Relaxed surfaces of BaSr3Te2Se2 (R-3m)

Miller indices refer to the conventional cell with roughly a = 4.7 Å, c = 45.7 Å. A slab's termination, or an adsorbate's site, needn't be the most stable one. Unless it was free, the lattice is the bulk crystal's, which may come from another functional.

A (01-18) slab (4 Ba, 8 Se, 12 Sr and 8 Te atoms), relaxed in r2SCAN:
32
Lattice="4.6519 0 0 0 18.6308 0 0 0 25.823" pbc="T T F"
Te 2.326 11.621 7.807
Te 2.326 16.414 7.864
Se 2.326 2.325 8.033
Sr 0 14.024 7.986
Sr 0 0.155 8.141
Ba 0 4.69 8.059
Se 2.326 7.033 8.078
Sr 0 9.208 8.064
Se 0 0.001 11.239
Sr 2.326 6.914 11.227
Sr 2.326 11.682 11.179
Ba 2.326 2.378 11.288
Se 0 4.729 11.322
Te 0 9.307 11.306
Te 0 14.066 11.256
Sr 2.326 16.447 11.254
Ba 0 0.037 14.535
Te 2.326 11.739 14.517
Se 2.326 16.317 14.501
Se 2.326 2.414 14.584
Sr 0 4.599 14.569
Te 2.326 6.98 14.567
Sr 0 9.364 14.644
Sr 0 14.132 14.595
Sr 2.326 2.26 17.682
Se 0 14.014 17.745
Se 0 0.09 17.79
Sr 2.326 7.023 17.837
Sr 2.326 11.838 17.759
Ba 2.326 16.357 17.764
Te 0 4.633 17.959
Te 0 9.426 18.016

A (0 1 -1 11) slab (8 Ba, 16 Se, 24 Sr and 16 Te atoms), relaxed in r2SCAN:
64
Lattice="9.3038 0 0 2.326 21.2108 0 0 0 27.3643" pbc="T T F"
Ba 9.301 0.594 7.919
Se 2.223 2.555 8.341
Se 7.079 2.556 8.35
Sr 4.651 4.478 8.637
Sr 9.304 4.681 8.748
Te 6.945 6.991 8.846
Te 2.358 6.99 8.871
Sr 9.303 9.251 9.438
Sr 4.653 9.265 9.452
Te 2.322 11.632 9.656
Te 6.982 11.625 9.695
Sr 4.648 13.879 10.278
Sr 9.308 13.881 10.28
Se 6.977 16.029 10.443
Se 2.327 16.058 10.444
Ba 4.698 18.34 10.848
Ba 9.258 18.34 10.847
Se 2.326 20.666 10.917
Se 6.98 20.614 11.247
Sr 2.394 1.676 11.331
Sr 6.91 1.679 11.338
Te 9.309 4.024 11.92
Te 4.648 4.052 11.868
Sr 2.323 6.407 12.195
Sr 6.981 6.401 12.178
Te 4.664 8.759 12.69
Te 9.293 8.759 12.679
Sr 2.326 11.081 13.025
Sr 6.978 11.083 13.032
Se 4.667 13.267 13.333
Se 9.289 13.268 13.335
Ba 2.326 15.599 13.673
Ba 6.978 15.6 13.691
Se 4.637 17.932 14.031
Se 9.319 17.931 14.03
Sr 2.326 20.115 14.332
Sr 6.978 20.118 14.339
Te 2.314 1.229 14.675
Te 6.989 1.229 14.686
Sr 4.655 3.581 15.169
Sr 9.301 3.587 15.186
Te 6.973 5.964 15.445
Te 2.33 5.936 15.497
Sr 4.583 8.312 16.033
Sr 9.372 8.309 16.026
Se 2.324 10.585 16.117
Se 6.978 10.532 16.447
Ba 4.606 12.858 16.517
Ba 9.349 12.859 16.518
Se 6.977 15.141 16.92
Se 2.326 15.17 16.922
Sr 4.656 17.32 17.086
Sr 9.3 17.318 17.084
Te 2.322 19.574 17.67
Te 6.982 19.567 17.709
Sr 2.325 0.723 17.913
Sr 6.978 0.737 17.926
Te 4.619 2.998 18.493
Te 9.337 2.997 18.518
Sr 6.977 5.307 18.616
Sr 2.327 5.51 18.727
Se 4.755 7.433 19.024
Se 9.203 7.432 19.014
Ba 6.98 9.394 19.445

A (01-15) slab (6 Ba, 12 Se, 18 Sr and 12 Te atoms), relaxed in r2SCAN:
48
Lattice="9.3038 0 0 2.326 16.6365 0 0 0 26.8579" pbc="T T F"
Ba 2.328 16.091 7.972
Se 9.425 14.102 8.448
Se 4.536 14.106 8.474
Sr 6.979 12.233 8.924
Sr 2.328 12.043 9.051
Te 4.686 9.746 9.15
Te 9.269 9.76 9.19
Sr 2.317 7.499 9.727
Sr 6.985 7.482 9.739
Te 4.648 5.15 10.082
Te 9.305 5.099 10.064
Sr 2.376 2.879 10.813
Sr 6.923 2.878 10.82
Se 9.306 0.734 10.941
Se 4.644 0.803 11.3
Ba 4.708 15.047 11.549
Ba 9.244 15.049 11.538
Se 6.989 12.68 12.028
Se 2.309 12.682 12.093
Sr 4.654 10.564 12.454
Sr 9.3 10.577 12.465
Te 2.31 8.194 12.903
Te 6.993 8.192 12.913
Sr 4.652 5.879 13.429
Sr 9.304 5.879 13.429
Te 2.311 3.567 13.945
Te 6.994 3.565 13.955
Sr 4.65 1.194 14.404
Sr 9.308 1.182 14.393
Se 4.641 15.716 14.83
Se 9.321 15.714 14.765
Ba 2.386 13.346 15.32
Ba 6.921 13.348 15.309
Se 4.66 10.955 15.558
Se 9.301 11.025 15.916
Sr 2.381 8.881 16.038
Sr 6.928 8.88 16.045
Te 4.656 6.609 16.776
Te 9.303 6.659 16.794
Sr 2.319 4.277 17.119
Sr 6.987 4.26 17.131
Te 4.618 2.012 17.708
Te 9.339 1.999 17.668
Sr 9.302 16.352 17.807
Sr 4.651 16.162 17.934
Se 2.205 14.293 18.41
Se 7.094 14.289 18.384
Ba 9.302 12.304 18.886
